Relaxed surfaces of AgPt3Sn6 (P-3m1)

Miller indices refer to the conventional cell with roughly a = 4.6 Å, c = 11.3 Å. A slab's termination, or an adsorbate's site, needn't be the most stable one. Unless it was free, the lattice is the bulk crystal's, which may come from another functional.

A (0001) slab (2 Ag, 6 Pt and 12 Sn atoms), relaxed in r2SCAN with the first 6 atoms held:
20
Lattice="4.4595 0 0 0 7.724 0 0 0 27.5246" pbc="T T F"
Sn 0 2.575 12.776
Sn 2.23 6.437 12.776
Pt 0 0 13.762
Pt 2.23 3.862 13.762
Sn 2.23 1.287 14.749
Sn 0 5.149 14.749
Ag 0 7.699 7.703
Sn 2.23 1.293 8.786
Sn 0 5.154 8.891
Pt 0 2.574 9.976
Pt 2.23 6.441 10.078
Sn 2.23 3.843 10.841
Sn 0 0.024 10.903
Sn 2.23 3.838 16.622
Sn 0 0.019 16.683
Pt 0 5.145 17.446
Pt 2.23 1.288 17.548
Sn 2.23 6.432 18.633
Sn 0 2.569 18.739
Ag 2.23 3.887 19.821

A (0001) slab (1 Ag, 3 Pt and 6 Sn atoms), relaxed in r2SCAN with the first 4 atoms held:
10
Lattice="4.4595 0 0 -2.2297 3.862 0 0 0 25.9614" pbc="T T F"
Sn 0 0 10.861
Sn 0 2.575 12.776
Pt 0 0 13.762
Sn 2.23 1.287 14.749
Ag 0 0 7.571
Sn 2.23 1.287 8.713
Pt 0 2.575 10.043
Sn 0 0 16.65
Pt 2.23 1.287 17.493
Sn 0 2.575 18.586
